Relaxed point defects in NaGaO2 (R-3m)

Each is one defect in a periodic cell, named by the atoms that it adds and removes. Nearby atoms may have rearranged, and its site needn't be the most stable one. Unless it was free, the lattice is the bulk crystal's, which may come from another functional.

One O vacancy (Ga20Na20O39, charge +2), relaxed in r2SCAN:
79
Lattice="7.4431 4.2973 -5.3153 -7.4431 4.2973 -5.3153 0 10.3135 0" pbc="T T T"
O -0.002 12.108 -9.087
O -1.486 14.659 -9.016
O 1.482 14.659 -9.016
O -1.411 9.415 -8.949
O 1.407 9.415 -8.948
O -0.002 17.29 -8.94
Ga -1.643 7.654 -8.103
Ga 1.639 7.654 -8.102
Ga -0.002 10.495 -8.107
Ga -2.98 10.316 -7.95
Ga -1.501 12.939 -7.974
Ga 1.497 12.939 -7.974
Ga -3.007 15.449 -7.976
Ga 3.004 15.448 -7.978
Ga 2.975 10.316 -7.949
Ga -0.002 15.485 -7.947
O -4.455 6.022 -6.922
O 4.45 6.022 -6.923
O -1.477 6.083 -6.916
O 1.472 6.083 -6.916
O -2.913 8.578 -6.919
O 2.908 8.578 -6.919
O -1.438 11.134 -6.923
O 1.434 11.133 -6.922
O -4.455 11.164 -6.911
O 4.451 11.165 -6.911
O -2.966 13.753 -6.909
O -0.002 13.761 -6.915
O 2.962 13.753 -6.909
Na -1.499 4.291 -5.299
Na 1.496 4.292 -5.299
Na -5.946 6.882 -5.345
Na -2.989 6.873 -5.3
Na 2.986 6.873 -5.3
Na 5.942 6.882 -5.345
Na -4.483 9.447 -5.309
Na 4.479 9.45 -5.307
Na -5.952 12.017 -5.349
Na -2.96 12.029 -5.329
Na -0.002 12.044 -5.303
Na 2.955 12.03 -5.327
Na 5.948 12.018 -5.349
Na -4.456 14.619 -5.345
Na 4.452 14.618 -5.345
Na -0.001 6.774 -5.234
Na -1.569 9.496 -5.24
Na 1.567 9.496 -5.24
O -4.419 12.868 -3.776
O 4.414 12.868 -3.776
O -3.011 5.145 -3.702
O -0.002 5.138 -3.704
O 3.007 5.145 -3.702
O -4.5 7.725 -3.698
O -1.493 7.724 -3.727
O 1.49 7.725 -3.727
O 4.496 7.726 -3.698
O -2.987 10.3 -3.709
O -0.002 10.295 -3.731
O 2.984 10.301 -3.707
O -1.485 12.878 -3.715
O 1.48 12.879 -3.714
Ga -2.937 3.43 -2.666
Ga -0.002 3.427 -2.657
Ga 2.934 3.43 -2.665
Ga -1.493 6.008 -2.652
Ga 1.489 6.008 -2.653
Ga -2.978 8.582 -2.652
Ga -0.002 8.586 -2.659
Ga 2.974 8.582 -2.651
Ga -1.484 11.164 -2.659
Ga 1.48 11.164 -2.658
O -0.003 1.708 -1.596
O -1.501 4.294 -1.595
O 1.496 4.295 -1.597
O -0.002 6.875 -1.606
O -1.495 9.448 -1.602
O 1.491 9.448 -1.601
Na -0.002 5.182 -0.019
Na -0.002 10.308 -0.032

One Ga vacancy (Ga19Na20O40, charge -3), relaxed in r2SCAN:
79
Lattice="7.4431 4.2973 -5.3153 -7.4431 4.2973 -5.3153 0 10.3135 0" pbc="T T T"
Na 0.001 13.687 -10.616
O -1.476 9.448 -9.032
O 1.478 9.449 -9.031
O 0.001 12.022 -9.027
O -1.476 14.619 -9.045
O 1.478 14.618 -9.045
O 0.001 17.196 -9.042
Ga -1.49 7.734 -7.976
Ga 1.492 7.733 -7.975
Ga -2.989 10.321 -7.965
Ga 0.001 10.303 -7.963
Ga 2.991 10.321 -7.964
Ga -1.501 12.891 -7.975
Ga 1.502 12.891 -7.975
Ga -2.99 15.461 -7.986
Ga 0.001 15.479 -7.989
Ga 2.991 15.461 -7.986
O -4.438 6.037 -6.934
O -1.476 6.019 -6.92
O 1.477 6.019 -6.919
O 4.439 6.037 -6.934
O -2.956 8.596 -6.91
O 0.001 8.586 -6.911
O 2.957 8.597 -6.909
O -4.436 11.165 -6.884
O -1.476 11.163 -6.906
O 1.478 11.163 -6.906
O 4.437 11.165 -6.884
O -2.928 13.758 -6.921
O 0 13.761 -6.924
O 2.928 13.759 -6.921
Na -6.01 12.063 -5.43
Na 6.012 12.063 -5.431
Na -4.419 4.311 -5.299
Na -1.485 4.337 -5.301
Na 1.487 4.336 -5.3
Na 4.421 4.311 -5.301
Na -5.956 6.833 -5.335
Na 5.957 6.834 -5.335
Na -3.023 6.86 -5.339
Na 3.025 6.86 -5.338
Na -4.47 9.447 -5.323
Na 4.472 9.447 -5.322
Na -2.973 12.036 -5.315
Na 2.974 12.037 -5.315
Na 0.001 12.096 -5.335
Na 0.001 6.956 -5.2
Na -1.429 9.419 -5.207
Na 1.433 9.42 -5.207
O -1.668 7.628 -3.802
O 1.671 7.629 -3.802
O -3.006 10.319 -3.753
O 3.008 10.319 -3.753
O 0.001 10.513 -3.815
O -3.004 5.134 -3.702
O 0.001 5.137 -3.74
O 3.005 5.134 -3.702
O -4.512 7.727 -3.714
O 4.516 7.726 -3.715
O -4.485 12.889 -3.727
O -1.505 12.917 -3.724
O 1.507 12.916 -3.724
O 4.487 12.889 -3.727
Ga -2.961 3.436 -2.66
Ga 0.001 3.437 -2.66
Ga 2.962 3.437 -2.66
Ga 1.435 6.105 -2.651
Ga -2.868 8.593 -2.661
Ga 2.87 8.594 -2.659
Ga -1.432 11.082 -2.672
Ga 1.435 11.082 -2.672
Ga -1.433 6.104 -2.65
O 0 1.736 -1.581
O -1.505 4.269 -1.595
O 1.506 4.268 -1.595
O 0.001 6.673 -1.507
O -1.668 9.558 -1.52
O 1.669 9.559 -1.519
Na 0.001 10.231 -0.123

One Ga vacancy (Ga19Na20O40, charge -2, atomic moments summing to 0.8 μB), relaxed in r2SCAN:
79
Lattice="7.4431 4.2973 -5.3153 -7.4431 4.2973 -5.3153 0 10.3135 0" pbc="T T T"
Na 0.001 13.691 -10.606
O -1.48 9.449 -9.032
O 1.482 9.449 -9.031
O 0 12.021 -9.028
O -1.48 14.616 -9.045
O 1.481 14.616 -9.045
O 0.001 17.194 -9.041
Ga -1.49 7.734 -7.975
Ga 1.492 7.734 -7.975
Ga -2.984 10.319 -7.964
Ga 0.001 10.303 -7.965
Ga 2.986 10.318 -7.964
Ga -1.496 12.891 -7.975
Ga 1.497 12.89 -7.975
Ga -2.984 15.464 -7.987
Ga 0.001 15.478 -7.986
Ga 2.986 15.463 -7.987
O -4.448 6.031 -6.93
O -1.48 6.019 -6.92
O 1.482 6.019 -6.919
O 4.451 6.029 -6.929
O -2.965 8.595 -6.912
O 0.001 8.587 -6.911
O 2.966 8.594 -6.909
O -4.445 11.165 -6.893
O -1.479 11.165 -6.906
O 1.481 11.165 -6.906
O 4.446 11.165 -6.893
O -2.941 13.756 -6.922
O 0.001 13.761 -6.923
O 2.946 13.756 -6.924
Na -6 12.059 -5.411
Na 6.002 12.058 -5.412
Na -4.421 4.309 -5.292
Na -1.483 4.329 -5.31
Na 1.485 4.327 -5.311
Na 4.425 4.309 -5.293
Na -5.958 6.841 -5.327
Na 5.959 6.842 -5.326
Na -3.02 6.861 -5.345
Na 3.022 6.862 -5.345
Na -4.467 9.45 -5.32
Na 4.469 9.45 -5.32
Na -2.975 12.034 -5.318
Na 2.976 12.034 -5.318
Na 0.001 12.092 -5.342
Na -0.001 6.942 -5.22
Na -1.44 9.423 -5.227
Na 1.442 9.426 -5.227
O -1.654 7.638 -3.795
O 1.655 7.638 -3.791
O 0.001 10.499 -3.798
O -2.994 5.139 -3.706
O 0.002 5.141 -3.735
O 2.995 5.142 -3.708
O -4.501 7.728 -3.713
O 4.499 7.729 -3.712
O -2.996 10.32 -3.745
O 2.999 10.319 -3.745
O -4.477 12.889 -3.724
O -1.499 12.909 -3.722
O 1.5 12.908 -3.722
O 4.479 12.891 -3.727
Ga -2.967 3.437 -2.66
Ga 0.001 3.436 -2.66
Ga 2.969 3.436 -2.66
Ga -1.454 6.08 -2.663
Ga 1.455 6.076 -2.658
Ga -2.898 8.591 -2.665
Ga 2.9 8.596 -2.656
Ga -1.453 11.11 -2.664
Ga 1.456 11.106 -2.659
O 0 1.73 -1.585
O -1.498 4.279 -1.598
O 1.5 4.278 -1.598
O 0.001 6.687 -1.524
O -1.652 9.549 -1.53
O 1.655 9.549 -1.526
Na 0.002 10.243 -0.099

One interstitial O atom (Ga20Na20O41, charge -2), loosely relaxed in r2SCAN:
81
Lattice="7.4431 4.2973 -5.3153 -7.4431 4.2973 -5.3153 0 10.3135 0" pbc="T T T"
Na 0.01 13.725 -10.589
O -1.437 9.484 -9.121
O -0.013 17.173 -9.061
O 1.46 9.413 -9.019
O -0.047 12.044 -9.007
O -1.493 14.584 -9.044
O 1.456 14.628 -8.99
Ga -1.493 7.73 -8.056
Ga 1.469 7.743 -7.966
Ga -2.976 10.302 -8.04
Ga -0.002 10.316 -7.98
Ga -1.501 12.879 -7.967
Ga -2.977 15.46 -8.026
Ga -0.009 15.464 -7.984
Ga 2.951 10.293 -7.895
Ga 1.458 12.879 -7.889
Ga 2.974 15.496 -7.893
O -2.976 8.574 -7.235
O -4.463 5.992 -6.967
O -1.491 5.99 -6.966
O 1.458 6.035 -6.892
O -0.021 8.564 -6.946
O 2.95 8.607 -6.865
O -4.44 11.178 -6.942
O -1.518 11.176 -6.938
O 4.466 11.154 -6.924
O -2.978 13.752 -6.907
O -0.033 13.753 -6.88
O 2.952 13.765 -6.915
O 4.466 6.133 -6.772
O 1.364 11.113 -6.769
Na -2.974 6.673 -5.402
Na -1.327 9.549 -5.376
Na -4.652 9.568 -5.389
Na 2.983 12.023 -5.389
Na 5.947 12.023 -5.389
Na 4.466 14.587 -5.37
Na -4.47 4.297 -5.286
Na -1.487 4.295 -5.288
Na -5.904 6.895 -5.312
Na -0.046 6.89 -5.312
Na 2.951 6.904 -5.299
Na 5.981 6.904 -5.298
Na 1.467 9.427 -5.27
Na 4.465 9.451 -5.316
Na -2.978 11.999 -5.298
Na -0.04 12.044 -5.264
Na -5.92 12.05 -5.267
Na -7.429 14.617 -5.324
Na 1.476 14.614 -5.326
O -3 8.59 -4.806
O 2.927 5.186 -3.806
O 4.466 12.813 -3.826
O -2.978 5.119 -3.679
O 0.025 5.123 -3.707
O 1.532 7.747 -3.694
O 4.465 7.744 -3.732
O 0.03 10.331 -3.671
O 2.98 10.287 -3.729
O -4.494 12.943 -3.673
O -1.459 12.945 -3.672
O 1.501 12.878 -3.746
O -1.195 7.571 -3.55
O -4.773 7.557 -3.54
O -2.971 10.66 -3.547
Ga -2.982 8.584 -3.029
Ga 0.018 3.448 -2.652
Ga 2.983 3.432 -2.74
Ga 1.49 6.02 -2.67
Ga 2.989 8.584 -2.653
Ga 1.498 11.168 -2.669
Ga -2.977 3.44 -2.618
Ga -1.466 6 -2.586
Ga 0.027 8.584 -2.575
Ga -1.481 11.2 -2.571
O 0.033 1.74 -1.574
O -1.462 4.312 -1.552
O 1.506 4.27 -1.635
O -1.462 9.467 -1.596
O 1.521 9.456 -1.565
O 0.118 6.819 -1.463

One interstitial O atom (Ga20Na20O41, charge -1, atomic moments summing to 0.9 μB), loosely relaxed in r2SCAN:
81
Lattice="7.4431 4.2973 -5.3153 -7.4431 4.2973 -5.3153 0 10.3135 0" pbc="T T T"
Na 0.003 8.594 -10.622
Na 0.008 13.727 -10.605
O -1.474 9.459 -9.072
O 1.43 9.356 -9.004
O -0.1 12.028 -9.004
O -1.485 14.599 -9.044
O 1.49 14.616 -9.016
O -0.006 17.163 -9.045
Ga -1.484 7.736 -8.013
Ga 1.475 7.719 -7.961
Ga -2.963 10.31 -8.004
Ga -0.004 10.304 -7.955
Ga -1.5 12.877 -7.965
Ga -2.962 15.468 -8.017
Ga 0.01 15.458 -7.987
Ga 3.02 15.488 -7.976
Ga 2.945 10.275 -7.935
Ga 1.449 12.871 -7.943
O -4.456 6.005 -6.962
O -1.47 5.996 -6.951
O -2.972 8.585 -7.045
O 4.465 11.21 -6.962
O 3.008 13.731 -6.968
O 1.504 6.01 -6.914
O -0.033 8.56 -6.903
O 2.976 8.604 -6.884
O -4.441 11.197 -6.935
O -1.521 11.154 -6.899
O -2.965 13.766 -6.914
O -0.001 13.751 -6.898
O 4.483 6.094 -6.843
O 1.407 11.126 -6.8
Na -2.93 6.705 -5.434
Na -6.002 6.843 -5.419
Na -4.617 9.596 -5.442
Na 2.971 12.021 -5.354
Na -4.47 4.318 -5.289
Na -1.457 4.306 -5.313
Na 0.038 6.875 -5.321
Na 2.988 6.895 -5.312
Na 5.958 6.898 -5.301
Na -1.619 9.382 -5.272
Na 1.441 9.43 -5.293
Na 4.474 9.463 -5.33
Na -0.04 12.003 -5.293
Na 5.971 12.018 -5.337
Na -5.931 12.064 -5.292
Na -2.954 12.074 -5.313
Na 1.508 14.603 -5.339
Na 4.471 14.62 -5.339
O -3.42 8.367 -4.358
O 2.973 5.172 -3.762
O 4.474 12.868 -3.776
O -2.967 5.158 -3.7
O 0.035 5.165 -3.732
O -4.982 7.421 -3.685
O 1.557 7.747 -3.71
O 4.467 7.744 -3.726
O 0.037 10.333 -3.684
O 2.997 10.306 -3.739
O -4.462 12.922 -3.698
O 1.507 12.897 -3.744
O -1.447 12.972 -3.704
O -1.212 7.688 -3.639
O -2.873 10.59 -3.645
Ga 2.993 3.443 -2.7
Ga 0.022 3.475 -2.678
Ga -1.453 6.044 -2.656
Ga 1.505 6.034 -2.678
Ga 3.006 8.599 -2.665
Ga -2.864 8.655 -2.669
Ga 1.514 11.181 -2.688
Ga -2.962 3.46 -2.641
Ga 0.078 8.604 -2.617
Ga -1.445 11.242 -2.623
O 0.019 1.744 -1.602
O -1.464 4.338 -1.588
O 1.498 4.296 -1.638
O -1.449 9.477 -1.57
O 1.529 9.472 -1.581
O 0.081 6.853 -1.525

One interstitial Na atom (Ga20Na21O40, charge +1), loosely relaxed in r2SCAN:
81
Lattice="7.4431 4.2973 -5.3153 -7.4431 4.2973 -5.3153 0 10.3135 0" pbc="T T T"
Na 0.005 8.588 -10.611
O -1.484 9.46 -9.042
O 1.509 9.46 -9.033
O 0.016 12.047 -9.029
O -1.484 14.61 -9.011
O 1.482 14.617 -8.994
O 0.004 17.183 -9.022
Ga 0.01 10.32 -8.069
Ga -1.49 7.72 -7.997
Ga 1.495 7.723 -7.963
Ga -2.991 10.324 -7.995
Ga 2.983 10.305 -7.952
Ga -1.495 12.905 -7.959
Ga -2.975 15.464 -7.968
Ga -0.003 15.476 -7.95
Ga 1.486 12.899 -7.949
Ga 2.972 15.481 -7.932
O -3.019 8.571 -7.006
O -4.469 6.01 -6.895
O -1.494 6.022 -6.897
O 1.486 6.023 -6.89
O 4.463 6.02 -6.874
O 0.005 8.575 -6.938
O 2.985 8.588 -6.904
O -4.462 11.161 -6.895
O -1.502 11.186 -6.934
O 1.453 11.15 -6.881
O 4.452 11.157 -6.87
O 2.958 13.744 -6.865
O -2.968 13.752 -6.884
O -0.001 13.763 -6.9
Na -0.566 9.981 -5.489
Na -1.487 4.293 -5.29
Na 1.499 4.34 -5.291
Na 4.464 4.305 -5.284
Na -3.03 6.64 -5.322
Na -5.946 6.884 -5.307
Na 0.005 6.866 -5.292
Na 2.984 6.866 -5.295
Na 5.947 6.888 -5.3
Na 1.717 9.388 -5.262
Na -4.7 9.524 -5.322
Na 4.501 9.452 -5.29
Na 7.407 9.456 -5.297
Na -5.962 12.044 -5.284
Na -2.982 12.042 -5.287
Na 2.973 12.025 -5.277
Na 5.962 12.022 -5.282
Na 0.063 12.254 -5.269
Na -4.475 14.568 -5.286
Na -2.439 8.914 -5.086
O -2.975 5.141 -3.684
O -0.009 5.154 -3.699
O 2.96 5.171 -3.726
O 1.486 7.745 -3.687
O 4.461 7.746 -3.705
O -4.424 7.758 -3.705
O 2.989 10.311 -3.675
O -4.463 12.884 -3.692
O -1.481 12.882 -3.686
O 1.492 12.896 -3.69
O 4.465 12.872 -3.724
O -1.473 7.722 -3.65
O -2.98 10.333 -3.643
O 0.043 10.335 -3.58
Ga 2.959 3.431 -2.681
Ga 1.483 6.017 -2.656
Ga -2.973 3.429 -2.633
Ga -0.002 3.439 -2.616
Ga -1.481 6.002 -2.625
Ga 0.014 8.582 -2.588
Ga 2.983 8.592 -2.611
Ga -1.485 11.186 -2.585
Ga 1.506 11.176 -2.587
Ga -2.986 8.588 -2.512
O -1.493 4.296 -1.574
O 1.478 4.298 -1.592
O 0.006 6.862 -1.562
O 0.002 1.737 -1.544
O -1.492 9.448 -1.54
O 1.506 9.438 -1.542

One interstitial Ga atom (Ga21Na20O40, charge +3), loosely relaxed in r2SCAN:
81
Lattice="7.4431 4.2973 -5.3153 -7.4431 4.2973 -5.3153 0 10.3135 0" pbc="T T T"
Na -0.005 8.617 -10.614
O 1.511 9.458 -9.056
O 0.019 12.041 -9.059
O -1.491 14.623 -9.042
O 1.47 14.616 -8.994
O 0.013 17.196 -9.038
O -1.535 9.441 -8.946
Ga -1.431 7.717 -7.965
Ga 1.499 7.719 -7.976
Ga 2.976 10.236 -7.967
Ga 0.02 10.33 -8.038
Ga -2.978 10.401 -7.966
Ga -1.495 12.922 -7.985
Ga 1.437 12.909 -7.97
Ga -2.979 15.464 -8.017
Ga -0.006 15.477 -7.963
Ga 2.927 15.486 -7.955
O 4.465 5.923 -6.965
O 1.541 11.19 -6.979
O -4.494 6.016 -6.939
O -1.464 6.016 -6.938
O 1.489 6.012 -6.903
O 0.043 8.602 -6.947
O 2.988 8.554 -6.92
O 4.465 11.135 -6.897
O -4.483 11.223 -6.946
O -1.474 11.225 -6.946
O 2.956 13.747 -6.89
O -2.978 13.787 -6.918
O 0.001 13.756 -6.92
O -2.978 8.609 -6.58
Na -2.98 6.262 -5.453
Na -4.978 9.754 -5.466
Na -0.981 9.758 -5.466
Na 1.493 4.32 -5.299
Na -5.969 6.872 -5.346
Na 0.011 6.873 -5.345
Na 2.984 6.864 -5.318
Na 5.945 6.864 -5.318
Na 1.605 9.43 -5.324
Na 4.465 9.429 -5.313
Na 7.323 9.431 -5.324
Na -2.978 12.049 -5.339
Na 2.941 12.02 -5.254
Na 5.99 12.02 -5.253
Na -6.009 12.118 -5.321
Na 0.054 12.12 -5.322
Na -4.527 14.516 -5.318
Na -1.43 14.517 -5.319
Na 4.465 4.345 -5.232
Ga -2.979 8.585 -4.748
O -4.381 7.773 -3.83
O -1.579 7.774 -3.826
O -2.977 10.199 -3.82
O -2.978 5.11 -3.676
O -0.025 5.161 -3.742
O 1.467 7.743 -3.743
O 4.465 7.757 -3.732
O 0.017 10.317 -3.678
O 2.977 10.325 -3.727
O -4.463 12.849 -3.723
O -1.493 12.849 -3.723
O 1.474 12.898 -3.724
O 3.021 5.144 -3.631
O 4.465 12.96 -3.638
Ga -2.979 3.385 -2.659
Ga -0.013 3.421 -2.662
Ga 2.917 3.42 -2.652
Ga -1.489 5.939 -2.652
Ga 1.466 6.032 -2.723
Ga 0.05 8.612 -2.652
Ga 2.982 8.624 -2.669
Ga -1.441 11.188 -2.64
Ga 1.492 11.179 -2.648
Ga -2.977 8.584 -2.263
O -0.054 6.892 -1.662
O -0.002 1.716 -1.588
O -1.502 4.257 -1.605
O 1.443 4.304 -1.633
O -1.469 9.45 -1.572
O 1.486 9.458 -1.603

One interstitial Ga atom (Ga21Na20O40, charge +1), loosely relaxed in r2SCAN:
81
Lattice="7.4431 4.2973 -5.3153 -7.4431 4.2973 -5.3153 0 10.3135 0" pbc="T T T"
O -1.436 9.491 -9.112
O 1.54 9.467 -9.059
O 0.043 12.055 -9.054
O 0.021 17.185 -9.06
O -1.479 14.585 -9.047
O 1.486 14.616 -8.971
Ga -1.479 7.735 -8.062
Ga 0.021 10.324 -8.066
Ga 1.493 7.729 -7.985
Ga -2.979 10.33 -8.049
Ga -1.493 12.898 -7.985
Ga -2.979 15.455 -8.05
Ga -0.004 15.472 -7.969
Ga 2.974 10.278 -7.925
Ga 1.463 12.895 -7.92
Ga 2.954 15.486 -7.9
O -2.982 8.591 -7.199
O -4.484 6.004 -6.98
O -1.475 6.004 -6.98
O 0.029 8.588 -6.993
O -4.474 11.204 -6.98
O -1.484 11.206 -6.981
O 1.473 6.029 -6.9
O 4.464 6.027 -6.878
O 2.976 8.575 -6.91
O 1.46 11.147 -6.895
O -2.979 13.768 -6.92
O -0.01 13.751 -6.906
O 4.462 11.122 -6.797
O 2.937 13.756 -6.789
Na -2.981 6.327 -5.477
Na -4.983 9.734 -5.496
Na -0.958 9.748 -5.498
Na -7.409 4.329 -5.311
Na 1.452 4.331 -5.311
Na 4.464 4.352 -5.252
Na -5.904 6.903 -5.338
Na -0.054 6.904 -5.336
Na 2.959 6.891 -5.325
Na 5.969 6.889 -5.325
Na 1.584 9.42 -5.313
Na 4.465 9.416 -5.3
Na 7.349 9.421 -5.314
Na -2.978 11.973 -5.326
Na 2.922 11.994 -5.262
Na 6.006 11.994 -5.261
Na -5.981 12.105 -5.309
Na 0.026 12.111 -5.311
Na -4.501 14.524 -5.315
Na -1.457 14.526 -5.315
Ga -2.966 8.635 -4.731
O 2.921 5.195 -3.797
O 4.464 12.839 -3.805
O -2.978 5.133 -3.667
O -0.053 5.168 -3.742
O 4.465 7.747 -3.748
O 1.444 7.758 -3.735
O 0.001 10.318 -3.652
O 2.965 10.287 -3.731
O -4.46 12.862 -3.707
O -1.497 12.861 -3.708
O 1.464 12.887 -3.745
O -4.431 7.749 -3.569
O -1.523 7.746 -3.56
O -2.979 10.285 -3.537
Ga -0.008 3.431 -2.669
Ga 2.962 3.437 -2.749
Ga 1.465 6.025 -2.747
Ga 2.98 8.6 -2.669
Ga 1.49 11.174 -2.653
Ga -2.979 3.414 -2.646
Ga -1.487 5.979 -2.608
Ga 0.024 8.597 -2.6
Ga -1.468 11.188 -2.584
Ga -2.979 8.587 -2.233
O 1.456 4.289 -1.675
O 0.012 1.731 -1.584
O -1.492 4.276 -1.594
O 0.026 6.848 -1.576
O 1.496 9.453 -1.589
O -1.453 9.46 -1.472

One interstitial Ga atom (Ga21Na20O40, charge +2, atomic moments summing to 0.8 μB), loosely relaxed in r2SCAN:
81
Lattice="7.4431 4.2973 -5.3153 -7.4431 4.2973 -5.3153 0 10.3135 0" pbc="T T T"
Na 0.003 8.623 -10.617
O 1.522 9.461 -9.053
O 0.029 12.046 -9.056
O -1.494 9.464 -9.023
O -1.486 14.608 -9.044
O 1.472 14.616 -8.985
O 0.015 17.195 -9.043
Ga -1.459 7.733 -7.998
Ga 1.495 7.723 -7.976
Ga 0.019 10.328 -8.046
Ga -2.978 10.365 -7.996
Ga -1.493 12.911 -7.984
Ga -2.978 15.463 -8.034
Ga -0.004 15.477 -7.965
Ga 2.975 10.258 -7.945
Ga 1.452 12.901 -7.947
Ga 2.941 15.479 -7.942
O -4.49 6.012 -6.956
O -1.467 6.011 -6.957
O 0.035 8.6 -6.96
O -4.48 11.221 -6.96
O -1.477 11.221 -6.958
O 1.486 6.018 -6.902
O 4.464 5.963 -6.935
O -2.978 8.62 -6.896
O 2.982 8.562 -6.913
O 1.503 11.171 -6.934
O -2.979 13.784 -6.918
O -0.001 13.754 -6.913
O 4.465 11.132 -6.846
O 2.953 13.752 -6.849
Na -2.977 6.248 -5.462
Na -4.978 9.763 -5.473
Na -0.984 9.759 -5.471
Na 1.485 4.326 -5.301
Na -5.942 6.885 -5.341
Na -0.014 6.884 -5.341
Na 2.977 6.872 -5.321
Na 5.953 6.872 -5.321
Na 1.594 9.427 -5.318
Na 4.465 9.424 -5.307
Na 7.334 9.427 -5.319
Na -2.978 12.024 -5.335
Na 2.937 12.015 -5.255
Na 5.994 12.014 -5.255
Na -6.003 12.117 -5.316
Na 0.047 12.117 -5.315
Na -4.523 14.516 -5.315
Na -1.435 14.516 -5.315
Na 4.465 4.343 -5.247
Ga -2.983 8.573 -4.777
O -2.979 5.115 -3.664
O -0.036 5.164 -3.739
O 2.981 5.167 -3.707
O 1.458 7.749 -3.741
O -4.406 7.757 -3.694
O -1.553 7.759 -3.699
O 4.466 7.755 -3.736
O -2.978 10.224 -3.712
O 0.015 10.318 -3.67
O 2.974 10.311 -3.729
O -4.463 12.854 -3.717
O -1.494 12.854 -3.717
O 1.473 12.897 -3.728
O 4.466 12.915 -3.711
Ga -2.979 3.397 -2.652
Ga -0.008 3.425 -2.661
Ga 2.947 3.436 -2.682
Ga 1.467 6.03 -2.733
Ga 2.98 8.614 -2.67
Ga -1.49 5.961 -2.631
Ga 0.035 8.604 -2.633
Ga -1.454 11.182 -2.627
Ga 1.491 11.18 -2.65
Ga -2.978 8.582 -2.273
O 0.001 1.721 -1.586
O -1.497 4.264 -1.598
O 1.451 4.302 -1.644
O -0.018 6.874 -1.621
O 1.488 9.457 -1.598
O -1.466 9.455 -1.533

O in place of one Na atom (Ga20Na19O41, charge +1, atomic moments summing to 1.8 μB), loosely relaxed in r2SCAN:
80
Lattice="7.4431 4.2973 -5.3153 -7.4431 4.2973 -5.3153 0 10.3135 0" pbc="T T T"
O -0.01 18.329 -10.376
O 0 17.467 -9.413
O 0 12.024 -9.013
O -1.445 14.635 -9.023
O 1.445 14.636 -9.023
O -1.529 9.459 -8.942
O 1.53 9.458 -8.94
Ga 0 10.306 -7.973
Ga -1.5 12.85 -7.966
Ga 1.501 12.849 -7.966
Ga -2.984 15.467 -7.996
Ga 2.986 15.469 -7.997
Ga -1.615 7.816 -7.86
Ga 1.617 7.815 -7.861
Ga -3.004 10.329 -7.946
Ga 3.004 10.329 -7.946
Ga 0 15.302 -7.857
O -1.413 6.053 -7
O 1.414 6.053 -7
O 0 8.525 -6.956
O -4.45 6.011 -6.926
O 4.45 6.011 -6.925
O -4.46 11.177 -6.924
O -1.488 11.164 -6.89
O 1.489 11.165 -6.89
O 4.461 11.176 -6.923
O 0 13.694 -6.857
O -2.959 13.765 -6.931
O 2.959 13.765 -6.932
O -3.029 8.596 -6.839
O 3.029 8.596 -6.838
Na -5.896 12.015 -5.39
Na 5.897 12.01 -5.389
Na -1.522 4.287 -5.299
Na 1.523 4.286 -5.299
Na -6.008 6.772 -5.319
Na -3.011 6.848 -5.302
Na 3.011 6.848 -5.301
Na 6.008 6.773 -5.318
Na 0.001 6.873 -5.299
Na -4.507 9.439 -5.31
Na 4.507 9.438 -5.309
Na -1.496 9.464 -5.29
Na 1.497 9.465 -5.29
Na 0 12.017 -5.289
Na -2.98 12.051 -5.315
Na 2.981 12.051 -5.315
Na -4.58 14.612 -5.32
Na 4.58 14.611 -5.32
O -2.985 5.149 -3.706
O 0 5.147 -3.734
O 2.986 5.148 -3.707
O -4.479 7.734 -3.722
O -1.499 7.717 -3.739
O 1.5 7.717 -3.739
O 4.48 7.734 -3.721
O -2.997 10.32 -3.736
O 0 10.3 -3.73
O 2.998 10.322 -3.736
O -4.501 12.913 -3.704
O -1.504 12.891 -3.729
O 1.505 12.89 -3.729
O 4.503 12.914 -3.702
Ga -2.941 3.436 -2.651
Ga 0.001 3.434 -2.665
Ga 2.94 3.437 -2.651
Ga -1.479 6.01 -2.667
Ga 1.48 6.01 -2.666
Ga -2.995 8.593 -2.698
Ga 0.001 8.591 -2.672
Ga 2.995 8.594 -2.697
Ga -1.473 11.175 -2.654
Ga 1.473 11.174 -2.654
O -1.517 9.431 -1.668
O 1.517 9.431 -1.667
O 0 1.729 -1.65
O -1.479 4.295 -1.6
O 1.479 4.295 -1.599
O 0 6.879 -1.608
Na 0.001 5.135 -0.009
